Relaxed surfaces of Sc4GeSe3 (I4/mmm)

Miller indices refer to the conventional cell with roughly a = 5.5 Å, c = 11.0 Å. A slab's termination, or an adsorbate's site, needn't be the most stable one. Unless it was free, the lattice is the bulk crystal's, which may come from another functional.

A (301) slab (12 Ge, 48 Sc and 36 Se atoms), relaxed in r2SCAN:
96
Lattice="5.4633 0 0 0 33.4756 0 0 0 25.6801" pbc="T T F"
Se 0 5.598 7.317
Sc 2.732 5.736 7.723
Se 0 25.083 7.697
Se 2.732 8.31 7.803
Sc 2.732 25.319 7.998
Sc 0 8.277 8.094
Ge 0 10.943 8.198
Ge 2.732 27.845 8.185
Sc 2.732 10.923 8.5
Sc 0 27.727 8.467
Se 2.732 13.657 8.687
Se 0 30.467 8.699
Sc 0 13.463 8.958
Sc 2.732 30.35 9.019
Se 0 16.304 9.095
Se 2.732 33.127 9.154
Sc 2.732 16.245 9.501
Se 2.732 18.954 9.579
Sc 0 33.034 9.573
Se 0 2.248 9.667
Sc 0 19.019 9.898
Sc 2.732 2.275 10.019
Ge 0 21.646 9.952
Sc 0 4.965 10.053
Ge 2.732 4.948 10.177
Sc 2.732 21.593 10.271
Sc 0 24.248 10.347
Se 2.732 24.415 10.472
Sc 2.732 7.626 10.565
Se 0 7.714 10.636
Sc 0 10.438 10.995
Se 0 27.178 11.021
Sc 2.732 27.202 10.956
Se 2.732 10.429 11.07
Se 0 13.122 11.539
Sc 2.732 13.231 11.492
Sc 0 29.995 11.489
Se 2.732 29.877 11.564
Sc 0 15.857 11.929
Ge 2.732 15.83 12.03
Sc 2.732 32.597 11.981
Ge 0 32.595 12.097
Se 0 18.549 12.449
Sc 2.732 18.471 12.367
Sc 0 1.755 12.457
Se 2.732 1.828 12.598
Se 0 4.556 12.803
Sc 0 21.254 12.793
Sc 2.732 4.562 12.887
Se 2.732 21.26 12.877
Se 0 23.988 13.082
Se 2.732 7.267 13.231
Sc 2.732 24.061 13.223
Sc 0 7.345 13.313
Ge 0 9.986 13.65
Ge 2.732 26.697 13.583
Sc 0 26.695 13.699
Sc 2.732 9.959 13.751
Se 2.732 12.694 14.141
Se 0 29.415 14.116
Sc 0 12.585 14.188
Sc 2.732 29.297 14.191
Se 0 15.387 14.61
Sc 2.732 15.378 14.685
Sc 0 32.09 14.724
Se 2.732 32.114 14.659
Se 2.732 18.102 15.044
Sc 0 18.19 15.115
Se 0 1.4 15.208
Sc 2.732 1.568 15.333
Sc 0 4.223 15.409
Ge 0 20.868 15.503
Sc 2.732 20.851 15.627
Ge 2.732 4.17 15.728
Sc 0 23.541 15.661
Sc 2.732 6.797 15.782
Se 2.732 23.568 16.013
Se 0 6.862 16.101
Sc 2.732 26.258 16.107
Sc 0 9.571 16.179
Se 0 26.164 16.526
Se 2.732 9.512 16.585
Sc 2.732 12.353 16.722
Sc 0 28.941 16.661
Se 0 12.159 16.993
Se 2.732 28.824 16.981
Sc 0 14.893 17.18
Sc 2.732 31.565 17.213
Ge 2.732 14.873 17.482
Ge 0 31.446 17.495
Sc 2.732 17.539 17.586
Sc 0 0.497 17.682
Se 0 17.506 17.877
Se 2.732 0.733 17.983
Sc 0 20.08 17.957
Se 2.732 20.218 18.363

A (301) slab (6 Ge, 24 Sc and 18 Se atoms), relaxed in r2SCAN with the first 20 atoms held:
48
Lattice="5.4633 0 0 -2.7316 16.7378 0 0 0 25.2309" pbc="T T F"
Sc 0 10.416 10.594
Se 2.732 10.416 10.594
Se 0 13.131 11.043
Sc 2.732 13.239 11.061
Sc 0 15.846 11.493
Ge 2.732 15.846 11.493
Sc 0 1.716 11.924
Se 2.732 1.824 11.942
Se 0 4.539 12.391
Sc 2.732 4.539 12.391
Se 2.732 7.254 12.84
Sc 0 7.362 12.858
Ge 0 9.97 13.289
Sc 2.732 9.97 13.289
Sc 0 12.577 13.721
Se 2.732 12.685 13.738
Se 0 15.4 14.188
Sc 2.732 15.4 14.188
Se 0 1.378 14.637
Sc 2.732 1.486 14.655
Se 2.732 8.274 7.336
Sc 0 8.502 7.632
Ge 0 11.031 7.784
Sc 2.732 10.921 8.034
Se 2.732 13.668 8.226
Sc 0 13.558 8.499
Se 0 16.351 8.619
Sc 2.732 16.268 8.983
Se 0 2.251 9.12
Sc 2.732 2.333 9.41
Ge 2.732 4.95 9.544
Sc 0 4.895 9.816
Sc 2.732 7.542 10.033
Se 0 7.679 10.13
Ge 2.732 4.142 15.083
Sc 0 4.135 15.186
Sc 2.732 6.799 15.383
Se 0 6.848 15.674
Sc 0 9.551 15.795
Se 2.732 9.497 16.162
Sc 2.732 12.353 16.306
Se 0 12.167 16.554
Sc 0 14.895 16.748
Ge 2.732 14.884 17.022
Sc 0 0.801 17.167
Se 2.732 0.775 17.429
Sc 2.732 3.346 17.534
Se 0 3.481 17.932
